Relaxed structures from a DFT study of interstitial C in Al2O3 (R-3c)

They can include metastable forms and reference structures, such as a clean host or a free molecule. Learned potentials proposed many of the starting structures, and made any amorphous part.

A periodic cell (76 Al, 1 C and 114 O atoms, charge +4), relaxed in HSE06:
191
Lattice="4.7596 10.9917 -4.3321 7.1393 -9.6178 -4.3321 -11.8989 -1.374 -4.3321" pbc="T T T"
Al 0.048 0.122 -11.18
Al 0.215 -2.747 -10.836
Al -2.38 1.411 -10.627
Al 2.401 1.354 -10.583
O 1.678 -2.86 -9.787
O 4.023 -1.26 -9.755
O 1.375 -0.057 -9.76
O -3.356 0.088 -9.778
O -3.101 2.861 -9.758
O -0.917 4.096 -9.757
O -3.1 5.382 -9.753
O -3.082 -5.315 -9.739
O -0.807 -3.939 -9.73
O 6.216 0.005 -9.742
O -0.747 1.138 -9.727
O 4.022 1.252 -9.735
O 1.636 2.826 -9.742
O -2.731 -2.82 -9.566
O -0.83 -1.659 -9.561
C -1.379 -2.838 -9.15
Al 7.131 -1.367 -8.965
Al -4.861 -5.504 -8.926
Al 2.39 -1.396 -8.912
Al -0.004 2.741 -8.892
Al 4.766 2.736 -8.887
Al -4.747 2.764 -8.918
Al -2.384 6.868 -8.905
Al 0.11 -5.586 -8.813
Al -2.582 -1.059 -8.79
Al -4.756 -8.209 -8.453
Al -4.732 8.257 -8.452
Al 2.409 -4.137 -8.438
Al 4.729 0.009 -8.438
Al 9.518 0.001 -8.432
Al -4.877 0.071 -8.407
Al -2.367 4.122 -8.435
Al 2.383 4.112 -8.393
Al 0.071 0.04 -8.332
Al -2.57 -4.482 -8.203
O -1.483 -2.927 -7.785
O -3.816 -9.554 -7.598
O -6.39 -8.363 -7.578
O -1.643 -8.37 -7.567
O -4.009 -6.711 -7.606
O -1.414 -5.592 -7.556
O -6.235 -5.498 -7.592
O 3.309 -5.504 -7.585
O 0.763 -4.277 -7.58
O -4.129 -4.212 -7.553
O 5.485 -4.229 -7.584
O -6.424 -2.621 -7.574
O 3.084 -2.641 -7.591
O 0.904 -1.401 -7.579
O 5.624 -1.385 -7.615
O 10.468 -1.39 -7.593
O -3.834 -1.348 -7.55
O -1.637 -0.161 -7.55
O -6.447 -0.103 -7.561
O 3.079 -0.115 -7.592
O -4.027 1.474 -7.579
O 0.743 1.503 -7.564
O 5.479 1.472 -7.573
O -6.207 2.748 -7.58
O -1.448 2.731 -7.598
O 3.301 2.743 -7.565
O 8.075 2.75 -7.594
O -4.011 3.989 -7.591
O 0.729 4.009 -7.58
O 5.488 4 -7.575
O -6.353 5.6 -7.639
O -1.649 5.605 -7.585
O 3.106 5.608 -7.588
O -3.835 6.871 -7.596
O 0.926 6.871 -7.588
O -1.656 8.131 -7.572
O -6.419 8.192 -7.608
O -4.047 9.731 -7.569
O 0.747 -6.795 -7.55
O 7.838 -2.598 -7.545
O 7.868 -0.13 -7.526
O 10.264 1.45 -7.542
Al 9.488 -2.775 -6.887
Al 7.12 1.41 -6.758
Al -4.687 5.464 -6.761
Al 4.763 5.488 -6.755
Al -7.152 -6.869 -6.747
Al -2.387 -6.946 -6.685
Al 2.401 -6.88 -6.722
Al 0.119 -2.807 -6.666
Al 4.708 -2.779 -6.75
Al -4.81 -2.723 -6.696
Al -7.147 1.396 -6.722
Al -2.387 1.428 -6.707
Al 2.394 1.379 -6.715
Al -0.003 5.494 -6.748
Al -2.383 9.611 -6.74
Al 6.94 -1.335 -6.374
Al 4.75 -5.501 -6.272
Al 2.392 -1.354 -6.25
Al -9.509 2.743 -6.259
Al -4.764 2.738 -6.261
Al -2.375 6.875 -6.263
Al 2.373 6.863 -6.269
Al 7.149 6.869 -6.261
Al 2.379 -9.613 -6.241
Al -4.788 -5.506 -6.23
Al 0.018 -5.546 -6.193
Al -7.16 -1.361 -6.241
Al 0.009 2.757 -6.241
Al 4.74 2.756 -6.25
Al -2.424 -1.286 -6.083
O -3.269 -2.754 -5.463
O -0.741 -1.515 -5.453
O 4.034 -9.739 -5.397
O 1.654 -8.136 -5.399
O 6.414 -8.127 -5.412
O -0.933 -6.895 -5.388
O 3.843 -6.866 -5.417
O -3.107 -5.611 -5.436
O 1.661 -5.614 -5.401
O 6.403 -5.603 -5.428
O -5.488 -4.002 -5.4
O -0.724 -4.021 -5.439
O 4.038 -4.004 -5.421
O -8.063 -2.74 -5.413
O 1.476 -2.746 -5.401
O 6.228 -2.715 -5.423
O -10.25 -1.473 -5.417
O -5.486 -1.479 -5.408
O 4.033 -1.484 -5.421
O -7.874 0.132 -5.405
O 1.644 0.113 -5.42
O 6.422 0.108 -5.39
O -3.136 0.163 -5.384
O -10.441 1.399 -5.417
O -5.694 1.383 -5.403
O -0.929 1.367 -5.429
O 3.834 1.373 -5.406
O -3.11 2.646 -5.417
O 1.651 2.639 -5.401
O 6.387 2.646 -5.409
O -7.865 2.681 -5.399
O -5.485 4.235 -5.425
O -0.724 4.236 -5.415
O 4.025 4.242 -5.41
O -3.293 5.492 -5.423
O 1.459 5.511 -5.395
O 6.22 5.495 -5.426
O 4.026 6.75 -5.435
O -0.724 6.757 -5.417
O 1.657 8.352 -5.404
O 6.414 8.369 -5.435
O 3.832 9.627 -5.433
Al 4.753 8.24 -4.707
Al 4.758 -8.234 -4.598
Al -2.377 -4.135 -4.565
Al 2.394 -4.131 -4.561
Al -9.519 0.016 -4.584
Al 0.005 0.006 -4.573
Al 4.729 -0.003 -4.555
Al -2.372 4.12 -4.578
Al 2.377 4.121 -4.58
Al -4.786 0.015 -4.54
Al 2.377 -6.87 -4.087
Al -4.776 -2.75 -4.063
Al 0.003 -2.754 -4.058
Al 4.736 -2.73 -4.08
Al -7.143 1.345 -4.07
Al -2.383 1.39 -4.064
Al 2.377 1.387 -4.078
Al -0.018 5.492 -4.104
Al 4.785 5.476 -4.123
O 3.109 -5.384 -3.252
O 0.922 -4.125 -3.251
O -1.655 -2.859 -3.258
O 3.103 -2.857 -3.25
O -4.026 -1.268 -3.252
O 0.72 -1.256 -3.26
O -1.459 -0.001 -3.264
O 0.725 1.271 -3.252
O -1.642 2.867 -3.253
O -6.217 -0.01 -3.239
O 3.291 0.007 -3.246
O -4.03 1.257 -3.229
O 3.107 2.881 -3.237
O 0.935 4.159 -3.232
O 3.147 5.402 -3.227
Al -2.38 -1.368 -2.414
Al 2.375 -1.367 -2.421
Al 0.007 2.758 -2.424
Al 0.003 0.018 -1.937

A periodic cell (76 Al, 1 C and 114 O atoms, charge -2), relaxed in HSE06:
191
Lattice="4.7596 10.9917 -4.3321 7.1393 -9.6178 -4.3321 -11.8989 -1.374 -4.3321" pbc="T T T"
Al -0.01 -0.008 -11.09
Al 0.003 -2.751 -10.614
Al -2.377 1.366 -10.593
Al 2.373 1.373 -10.591
O -3.109 -5.382 -9.756
O -0.918 -4.124 -9.76
O -3.095 -2.866 -9.768
O 1.654 -2.865 -9.76
O -0.716 -1.275 -9.78
O 4.025 -1.26 -9.753
O 1.465 -0.006 -9.762
O -0.718 1.257 -9.767
O -3.298 -0.001 -9.749
O 6.175 0.021 -9.71
O 4.011 1.269 -9.736
O -3.109 2.85 -9.737
O 1.645 2.852 -9.745
O -0.928 4.109 -9.738
O -3.124 5.366 -9.743
Al -4.761 -5.493 -8.909
Al 0.001 -5.486 -8.91
Al -2.363 -1.376 -8.915
Al 2.39 -1.379 -8.914
Al 7.144 -1.358 -8.916
Al -4.757 2.741 -8.885
Al -0.006 2.731 -8.898
Al 4.742 2.749 -8.887
Al -2.407 6.849 -8.905
Al 9.521 -0.001 -8.542
Al -4.766 -8.238 -8.416
Al -2.39 -4.128 -8.437
Al 2.39 -4.119 -8.428
Al -4.734 -0.007 -8.391
Al 0.028 -0.01 -8.448
Al 4.763 0.007 -8.415
Al -2.376 4.093 -8.402
Al 2.372 4.117 -8.421
Al -4.761 8.244 -8.429
O -3.834 -9.618 -7.58
O -6.416 -8.35 -7.564
O -1.668 -8.346 -7.578
O -4.039 -6.765 -7.575
O 0.708 -6.738 -7.566
O -6.23 -5.509 -7.581
O -1.47 -5.494 -7.581
O 3.296 -5.467 -7.551
O -4.055 -4.264 -7.615
O 0.736 -4.238 -7.598
O 5.496 -4.211 -7.585
O -1.633 -2.665 -7.6
O -6.421 -2.647 -7.594
O 3.13 -2.635 -7.593
O 7.865 -2.637 -7.577
O -3.841 -1.438 -7.646
O 0.975 -1.388 -7.634
O 5.684 -1.37 -7.579
O 10.447 -1.373 -7.603
O -6.403 -0.118 -7.57
O -1.597 -0.148 -7.65
O 3.124 -0.107 -7.577
O 7.871 -0.108 -7.592
O -4.024 1.491 -7.562
O 0.755 1.481 -7.604
O 5.484 1.493 -7.561
O 10.243 1.485 -7.596
O -1.449 2.722 -7.573
O -6.218 2.753 -7.581
O 3.303 2.751 -7.576
O 8.057 2.75 -7.564
O -4.034 4.013 -7.583
O 0.726 4.01 -7.579
O 5.48 4.019 -7.562
O -6.409 5.606 -7.589
O -1.66 5.592 -7.571
O 3.1 5.602 -7.589
O -3.852 6.86 -7.588
O 0.913 6.866 -7.59
O -6.399 8.13 -7.586
O -1.688 8.112 -7.578
O -4.034 9.731 -7.582
Al -4.775 -2.77 -6.754
Al 0.045 -2.751 -6.779
Al 9.524 -2.732 -6.756
Al -7.148 -6.876 -6.723
Al -2.394 -6.869 -6.732
Al 2.36 -6.837 -6.698
Al 4.768 -2.739 -6.738
Al -2.33 1.274 -6.673
Al -7.135 1.382 -6.733
Al 2.386 1.371 -6.732
Al 7.147 1.366 -6.729
Al -4.763 5.488 -6.739
Al 0.002 5.503 -6.736
Al 4.745 5.508 -6.741
Al -2.385 9.622 -6.734
Al -4.774 -5.506 -6.257
Al -0.013 -5.498 -6.258
Al 4.766 -5.492 -6.251
Al -7.166 -1.387 -6.26
Al -2.365 -1.446 -6.267
Al 2.386 -1.374 -6.256
Al 7.149 -1.369 -6.269
Al -9.522 2.757 -6.264
Al 0.014 2.757 -6.259
Al -2.382 6.876 -6.263
Al 2.374 6.92 -6.263
Al 7.131 6.865 -6.256
Al 2.368 -9.597 -6.225
Al -4.731 2.735 -6.237
Al 4.771 2.754 -6.245
O -3.385 -2.921 -5.514
O -0.481 -1.525 -5.541
O 4.023 -9.709 -5.419
O 1.622 -8.121 -5.365
O 6.438 -8.087 -5.359
O -0.932 -6.872 -5.411
O 3.838 -6.842 -5.375
O -3.119 -5.638 -5.417
O 1.639 -5.61 -5.403
O 6.417 -5.591 -5.414
O -5.546 -4.058 -5.42
O -0.724 -4.024 -5.427
O 4.05 -4.011 -5.405
O -8.087 -2.761 -5.418
O 1.538 -2.801 -5.436
O 6.219 -2.743 -5.42
O -5.567 -1.552 -5.405
O -10.244 -1.484 -5.408
O 4.038 -1.484 -5.418
O -7.888 0.116 -5.423
O 1.682 0.124 -5.413
O 6.413 0.111 -5.422
O -10.433 1.393 -5.407
O -5.748 1.417 -5.4
O -0.829 1.409 -5.417
O 3.855 1.381 -5.405
O 6.416 2.635 -5.4
O -7.891 2.657 -5.408
O -3.11 2.743 -5.397
O 1.677 2.654 -5.428
O -5.487 4.236 -5.416
O 4.033 4.24 -5.414
O -0.712 4.255 -5.412
O -3.303 5.519 -5.412
O 1.464 5.51 -5.42
O 6.216 5.493 -5.412
O -0.733 6.769 -5.418
O 4.033 6.757 -5.426
O 1.634 8.34 -5.404
O 6.405 8.351 -5.423
O 3.865 9.622 -5.411
C -3.154 0.119 -5.306
Al 4.758 -8.244 -4.575
Al -2.39 -4.14 -4.59
Al 2.401 -4.14 -4.567
O -2.436 -0.979 -4.59
Al -9.526 0.007 -4.574
Al -4.877 -0.013 -4.567
Al -0.017 0.013 -4.57
Al 4.772 -0.001 -4.573
Al 2.384 4.135 -4.579
Al -2.365 4.163 -4.567
Al 4.749 8.255 -4.592
Al 2.372 -6.881 -4.07
Al -4.798 -2.768 -4.11
Al 4.758 -2.754 -4.094
Al 0.032 -2.745 -4.147
Al -7.17 1.406 -4.087
Al 2.394 1.383 -4.092
Al -2.463 1.454 -4.057
Al 0.01 5.509 -4.096
Al 4.764 5.498 -4.097
O 0.926 -4.123 -3.255
O -1.631 -2.883 -3.271
O 0.725 -1.257 -3.26
O 3.124 2.875 -3.252
O 0.929 4.131 -3.252
O 3.111 5.394 -3.257
O 3.102 -5.389 -3.238
O 3.113 -2.865 -3.243
O -6.285 0.032 -3.243
O 3.308 -0.006 -3.249
O 0.798 1.295 -3.225
O -1.65 2.911 -3.233
O -4.234 -1.308 -3.127
O -1.354 0.234 -3.079
O -4.081 1.317 -3.116
Al -2.415 -1.258 -2.786
Al 2.362 -1.378 -2.415
Al 0.009 2.745 -2.407
Al -0.004 0.021 -1.883

A periodic cell (76 Al, 1 C and 114 O atoms, charge +3, net moment 1 μB), relaxed in HSE06:
191
Lattice="4.7596 10.9917 -4.3321 7.1393 -9.6178 -4.3321 -11.8989 -1.374 -4.3321" pbc="T T T"
Al 0.049 0.121 -11.181
Al 0.225 -2.749 -10.823
Al -2.39 1.399 -10.631
Al 2.402 1.358 -10.586
O 1.718 -2.852 -9.792
O 4.031 -1.26 -9.757
O 1.39 -0.051 -9.763
O 6.207 -0.003 -9.757
O -3.365 0.066 -9.795
O 1.634 2.829 -9.751
O -3.106 2.855 -9.761
O -0.921 4.088 -9.763
O -3.105 5.377 -9.754
O -3.099 -5.314 -9.749
O -0.75 1.132 -9.738
O 4.021 1.255 -9.741
O -0.618 -3.936 -9.619
O -0.708 -1.647 -9.502
O -2.511 -2.892 -9.436
C -1.178 -2.845 -9.014
Al -4.87 -5.498 -8.932
Al 2.406 -1.39 -8.907
Al 7.124 -1.379 -8.939
Al -0.006 2.724 -8.903
Al 4.757 2.737 -8.893
Al -4.76 2.772 -8.92
Al -2.385 6.865 -8.913
Al 0.12 -5.567 -8.81
Al -2.625 -1.135 -8.836
Al -4.76 -8.207 -8.458
Al -4.732 8.26 -8.452
Al 2.428 -4.135 -8.432
Al 4.745 0.004 -8.433
Al 9.501 0.002 -8.434
Al -4.899 0.07 -8.431
Al -2.37 4.113 -8.442
Al 2.374 4.116 -8.402
Al 0.059 0.001 -8.347
Al -2.566 -4.427 -8.244
O -1.344 -2.906 -7.667
O 7.805 -2.654 -7.683
O -3.817 -9.554 -7.604
O -6.395 -8.367 -7.583
O -1.647 -8.363 -7.573
O -4.018 -6.716 -7.609
O -1.424 -5.56 -7.564
O -6.242 -5.505 -7.586
O 3.31 -5.521 -7.593
O -4.129 -4.219 -7.561
O 5.47 -4.247 -7.601
O -6.434 -2.618 -7.583
O 3.103 -2.639 -7.591
O -3.855 -1.363 -7.567
O 0.942 -1.398 -7.55
O 5.638 -1.376 -7.589
O 10.453 -1.38 -7.55
O -1.662 -0.195 -7.579
O -6.459 -0.09 -7.554
O 3.092 -0.106 -7.591
O 7.84 -0.086 -7.618
O -4.04 1.469 -7.588
O 0.731 1.483 -7.576
O 5.463 1.492 -7.588
O -1.457 2.715 -7.609
O -6.218 2.76 -7.575
O 3.288 2.751 -7.57
O 8.07 2.751 -7.599
O -4.013 3.986 -7.595
O 0.716 3.998 -7.596
O 5.476 4.007 -7.576
O -6.352 5.606 -7.637
O -1.652 5.598 -7.605
O 3.103 5.609 -7.589
O -3.833 6.869 -7.602
O 0.924 6.871 -7.606
O -1.661 8.131 -7.59
O -6.419 8.19 -7.607
O -4.045 9.734 -7.573
O 0.741 -6.794 -7.549
O 0.818 -4.291 -7.526
O 10.264 1.449 -7.547
Al 9.37 -2.717 -6.868
Al 7.103 1.396 -6.78
Al -4.682 5.463 -6.756
Al -0.008 5.493 -6.768
Al -7.156 -6.875 -6.748
Al -2.389 -6.929 -6.7
Al 2.399 -6.887 -6.723
Al 4.726 -2.78 -6.749
Al -4.815 -2.726 -6.715
Al -7.156 1.406 -6.72
Al -2.398 1.403 -6.726
Al 2.385 1.382 -6.722
Al 4.756 5.492 -6.744
Al -2.38 9.61 -6.74
Al 0.174 -2.812 -6.617
Al 4.742 -5.501 -6.278
Al 6.975 -1.334 -6.278
Al -4.765 2.735 -6.264
Al -0.003 2.746 -6.256
Al -9.511 2.769 -6.268
Al 4.734 2.764 -6.252
Al -2.377 6.874 -6.273
Al 2.362 6.864 -6.27
Al 7.143 6.87 -6.254
Al 2.376 -9.621 -6.245
Al -4.791 -5.511 -6.24
Al 0.023 -5.54 -6.191
Al -7.16 -1.354 -6.249
Al 2.403 -1.345 -6.248
Al -2.399 -1.301 -6.111
O -3.26 -2.758 -5.477
O -0.74 6.753 -5.455
O 4.04 -9.728 -5.421
O 1.65 -8.141 -5.405
O 6.415 -8.128 -5.412
O -0.937 -6.892 -5.398
O 3.84 -6.871 -5.423
O -3.11 -5.611 -5.439
O 1.659 -5.628 -5.387
O 6.397 -5.608 -5.433
O -5.49 -4.003 -5.412
O -0.7 -4.028 -5.401
O 4.002 -4.025 -5.426
O 6.132 -2.776 -5.428
O -8.065 -2.737 -5.418
O 1.497 -2.735 -5.368
O -10.251 -1.469 -5.414
O -5.487 -1.482 -5.416
O -0.726 -1.511 -5.431
O 4.016 -1.478 -5.41
O -7.878 0.137 -5.407
O -3.133 0.143 -5.399
O 1.644 0.119 -5.416
O 6.332 0.189 -5.413
O -10.442 1.408 -5.425
O -5.695 1.383 -5.405
O -0.934 1.352 -5.442
O 3.811 1.393 -5.405
O -3.111 2.63 -5.427
O 1.634 2.641 -5.409
O -7.864 2.689 -5.398
O 6.382 2.675 -5.417
O -5.466 4.231 -5.42
O -0.738 4.222 -5.433
O 4.014 4.251 -5.403
O -3.284 5.482 -5.432
O 1.45 5.487 -5.441
O 6.209 5.504 -5.418
O 4.015 6.758 -5.426
O 1.655 8.356 -5.42
O 6.411 8.373 -5.429
O 3.831 9.627 -5.425
Al 4.749 8.244 -4.692
Al 4.755 -8.234 -4.603
Al -2.372 -4.134 -4.569
Al 2.391 -4.142 -4.551
Al -9.522 0.024 -4.587
Al 0.006 0.004 -4.571
Al 4.704 0.01 -4.562
Al -2.378 4.105 -4.584
Al 2.359 4.129 -4.586
Al -4.785 0.01 -4.549
Al 2.37 -6.874 -4.086
Al -4.778 -2.751 -4.076
Al 4.725 -2.737 -4.091
Al -7.144 1.352 -4.075
Al -2.384 1.379 -4.075
Al 2.368 1.399 -4.083
Al -0.039 5.475 -4.142
Al 4.757 5.49 -4.104
Al 0.002 -2.752 -4.037
O -1.657 -2.858 -3.255
O -4.029 -1.271 -3.263
O -1.459 -0.005 -3.264
O 0.721 1.272 -3.253
O -1.643 2.854 -3.261
O 0.923 4.153 -3.25
O 3.102 -5.391 -3.245
O 0.921 -4.123 -3.235
O 3.103 -2.862 -3.239
O 0.721 -1.253 -3.246
O -6.22 -0.01 -3.247
O 3.281 0.018 -3.244
O -4.033 1.252 -3.241
O 3.1 2.898 -3.241
O 3.116 5.447 -3.206
Al -2.387 -1.371 -2.412
Al 2.377 -1.365 -2.419
Al 0.004 2.761 -2.428
Al 0 0.017 -1.934

A periodic cell (76 Al, 1 C and 114 O atoms, charge +4), relaxed in HSE06:
191
Lattice="4.7596 10.9917 -4.3321 7.1393 -9.6178 -4.3321 -11.8989 -1.374 -4.3321" pbc="T T T"
Al 0.007 0.005 -11.086
Al 0.011 -2.761 -10.603
Al -2.383 1.392 -10.589
Al 2.377 1.359 -10.583
O -3.119 -2.869 -9.769
O -0.719 -1.267 -9.772
O -3.322 0.002 -9.775
O 6.217 -0.003 -9.755
O -0.728 1.263 -9.758
O -0.92 4.133 -9.756
O -3.088 5.402 -9.76
O -3.113 -5.374 -9.734
O -0.926 -4.114 -9.731
O 1.645 -2.865 -9.747
O 4.03 -1.265 -9.741
O 1.451 -0.015 -9.739
O 4.028 1.257 -9.74
O 1.646 2.839 -9.742
O -3.106 2.872 -9.748
Al -2.377 -1.374 -9.088
Al -4.772 -5.505 -8.927
Al 0.003 -5.513 -8.924
Al 2.384 -1.386 -8.922
Al 7.126 -1.372 -8.907
Al -4.754 2.75 -8.905
Al -0.018 2.748 -8.918
Al 4.766 2.732 -8.892
Al -2.379 6.873 -8.902
Al 2.4 -4.142 -8.454
Al -4.804 0.024 -8.46
Al 0.011 0.021 -8.451
Al -4.753 -8.242 -8.412
Al -2.382 -4.125 -8.433
Al 4.744 -0.006 -8.415
Al 2.373 3.996 -8.412
Al -2.382 4.136 -8.436
Al -4.757 8.244 -8.407
Al 9.519 0.005 -8.348
O -1.676 -0.035 -7.659
O -3.831 -9.617 -7.577
O -1.643 -8.363 -7.572
O -6.406 -8.35 -7.579
O 0.729 -6.776 -7.574
O -4.034 -6.739 -7.589
O -6.21 -5.467 -7.578
O -1.456 -5.483 -7.555
O 3.307 -5.504 -7.593
O 0.746 -4.29 -7.602
O 5.482 -4.228 -7.594
O -6.493 -2.644 -7.607
O -1.661 -2.589 -7.566
O 3.076 -2.642 -7.587
O 7.868 -2.636 -7.603
O -3.911 -1.413 -7.633
O 5.674 -1.382 -7.593
O 10.438 -1.38 -7.584
O -6.416 -0.126 -7.567
O 3.078 -0.125 -7.577
O 7.86 -0.122 -7.584
O -4.037 1.485 -7.596
O 0.72 1.491 -7.576
O 5.48 1.475 -7.581
O 10.248 1.49 -7.574
O -6.214 2.741 -7.573
O 3.305 2.717 -7.558
O -1.447 2.78 -7.588
O 8.061 2.753 -7.575
O -4.025 4.012 -7.589
O 0.74 4.016 -7.58
O 5.484 3.993 -7.571
O -6.418 5.608 -7.594
O -1.63 5.63 -7.608
O -3.835 6.866 -7.588
O 1.04 6.911 -7.611
O -6.416 8.128 -7.596
O -1.676 8.136 -7.566
O -4.034 9.726 -7.572
O -4.002 -4.182 -7.527
O 0.85 -1.376 -7.535
O 3.122 5.596 -7.537
Al 0.033 -2.854 -6.88
Al -4.919 -2.765 -6.855
Al -2.382 -6.894 -6.76
Al 4.744 -2.748 -6.765
Al 7.127 1.377 -6.758
Al -2.393 1.467 -6.76
Al -4.758 5.49 -6.756
Al -7.125 -6.871 -6.744
Al 2.392 -6.873 -6.746
Al 9.511 -2.757 -6.744
Al -7.136 1.377 -6.728
Al 2.362 1.359 -6.724
Al 4.779 5.445 -6.69
Al -0.022 5.469 -6.734
Al -2.402 9.626 -6.719
Al -2.507 -1.164 -6.593
Al 0.014 -5.554 -6.269
Al -4.769 -5.505 -6.279
Al 4.766 -5.509 -6.277
Al 2.373 -1.362 -6.276
Al 7.113 -1.379 -6.272
Al -7.154 -1.347 -6.254
Al -4.773 2.751 -6.263
Al 0.01 2.752 -6.259
Al -2.389 6.869 -6.25
Al 2.329 -9.595 -6.245
Al -9.522 2.747 -6.235
Al 4.753 2.73 -6.245
Al 7.161 6.856 -6.235
Al 2.315 6.781 -6.104
O -3.128 0.122 -5.471
O -0.705 6.762 -5.453
O 4.01 6.803 -5.473
O 1.677 8.364 -5.451
O 3.985 -9.695 -5.365
O 1.638 -8.124 -5.414
O 6.407 -8.123 -5.397
O -0.938 -6.869 -5.385
O 3.831 -6.868 -5.423
O -3.13 -5.668 -5.438
O 1.649 -5.614 -5.416
O 6.403 -5.606 -5.416
O -5.378 -3.958 -5.397
O -0.721 -3.991 -5.377
O 4.043 -4.019 -5.436
O 1.424 -2.754 -5.448
O -8.037 -2.747 -5.419
O 6.214 -2.744 -5.411
O -10.233 -1.491 -5.405
O -5.396 -1.533 -5.427
O 4.008 -1.498 -5.432
O -7.859 0.109 -5.4
O 1.612 0.096 -5.401
O 6.39 0.109 -5.423
O -10.442 1.378 -5.397
O -5.684 1.371 -5.415
O -0.926 1.37 -5.412
O 3.82 1.362 -5.407
O -7.872 2.633 -5.407
O -3.109 2.641 -5.423
O 1.646 2.621 -5.396
O 6.4 2.636 -5.414
O -5.488 4.232 -5.428
O -0.734 4.231 -5.423
O 4.026 4.236 -5.401
O 1.428 5.445 -5.393
O -3.299 5.495 -5.426
O 6.21 5.497 -5.398
O 6.411 8.359 -5.436
O 3.825 9.633 -5.428
O -1.02 -1.4 -5.298
O -2.884 -2.533 -5.217
Al 4.756 -8.211 -4.551
Al 2.463 -4.209 -4.587
C -1.834 -2.125 -4.636
Al -9.514 0.006 -4.558
Al -4.758 0.019 -4.582
Al 4.735 -0.01 -4.592
Al -2.377 4.13 -4.582
Al 4.766 8.249 -4.57
Al -2.32 -4.442 -4.54
Al 0.052 0.162 -4.458
Al 2.38 4.093 -4.538
Al 2.374 -6.892 -4.084
Al 4.732 -2.762 -4.13
Al -7.137 1.365 -4.086
Al -2.392 1.412 -4.097
Al 2.414 1.391 -4.071
Al -0.01 5.483 -4.075
Al 4.767 5.478 -4.059
Al 0.357 -2.811 -4.02
Al -4.833 -2.738 -3.987
O -1.521 -2.574 -3.479
O 3.128 -5.397 -3.254
O 3.072 -2.871 -3.281
O 0.746 -1.241 -3.27
O -6.204 -0.024 -3.259
O -4.029 1.247 -3.256
O -1.642 2.867 -3.254
O 3.108 5.391 -3.252
O 0.962 -4.202 -3.215
O -3.987 -1.273 -3.246
O -1.463 0.043 -3.223
O 3.294 0.007 -3.242
O 0.755 1.285 -3.202
O 3.116 2.866 -3.234
O 0.926 4.124 -3.231
Al 2.415 -1.363 -2.383
Al -0.001 2.774 -2.381
Al -2.434 -1.2 -2.239
Al 0.022 0.031 -1.854

The perfect supercell (32 Al and 48 O atoms), relaxed in HSE06:
80
Lattice="4.7596 8.2438 0 9.5191 0 0 4.7596 -2.7479 -8.6642" pbc="T T T"
Al 9.519 0 -8.423
Al 14.279 0 -8.423
Al 11.899 4.122 -8.423
Al 16.658 4.122 -8.423
O 5.681 -1.374 -7.581
O 10.441 -1.374 -7.581
O 7.868 -0.112 -7.581
O 12.627 -0.112 -7.581
O 10.247 1.487 -7.581
O 15.006 1.487 -7.581
O 8.061 2.748 -7.581
O 12.821 2.748 -7.581
O 10.248 4.01 -7.581
O 15.007 4.01 -7.581
O 12.627 5.609 -7.581
O 17.386 5.609 -7.581
Al 7.139 1.374 -6.739
Al 11.899 1.374 -6.739
Al 9.519 5.496 -6.739
Al 14.278 5.496 -6.739
Al 7.14 -1.374 -6.257
Al 11.899 -1.374 -6.257
Al 9.519 2.748 -6.257
Al 14.279 2.748 -6.257
O 4.032 -1.487 -5.415
O 8.791 -1.487 -5.415
O 6.411 0.112 -5.415
O 11.171 0.112 -5.415
O 8.597 1.374 -5.415
O 13.357 1.374 -5.415
O 6.412 2.635 -5.415
O 11.171 2.635 -5.415
O 8.791 4.234 -5.415
O 13.55 4.234 -5.415
O 10.977 5.496 -5.415
O 15.737 5.496 -5.415
Al 4.76 0 -4.573
Al 9.519 0 -4.573
Al 7.139 4.122 -4.573
Al 11.899 4.122 -4.573
Al 7.139 1.374 -4.091
Al 11.899 1.374 -4.091
Al 9.519 5.496 -4.091
Al 14.279 5.496 -4.091
O 3.302 0 -3.249
O 8.061 0 -3.249
O 5.488 1.262 -3.249
O 10.248 1.262 -3.249
O 7.867 2.861 -3.249
O 12.627 2.861 -3.249
O 5.681 4.122 -3.249
O 10.441 4.122 -3.249
O 7.868 5.384 -3.249
O 12.627 5.384 -3.249
O 10.247 6.983 -3.249
O 15.006 6.983 -3.249
Al 4.759 2.748 -2.407
Al 9.519 2.748 -2.407
Al 7.139 6.87 -2.407
Al 11.899 6.87 -2.407
Al 4.76 0 -1.925
Al 9.519 0 -1.925
Al 7.14 4.122 -1.925
Al 11.899 4.122 -1.925
O 1.652 -0.113 -1.083
O 6.412 -0.113 -1.083
O 4.031 1.486 -1.083
O 8.791 1.486 -1.083
O 6.217 2.748 -1.083
O 10.977 2.748 -1.083
O 4.032 4.009 -1.083
O 8.791 4.009 -1.083
O 6.411 5.608 -1.083
O 11.171 5.608 -1.083
O 8.597 6.87 -1.083
O 13.357 6.87 -1.083
Al 2.38 1.374 -0.241
Al 7.139 1.374 -0.241
Al 4.76 5.496 -0.241
Al 9.519 5.496 -0.241
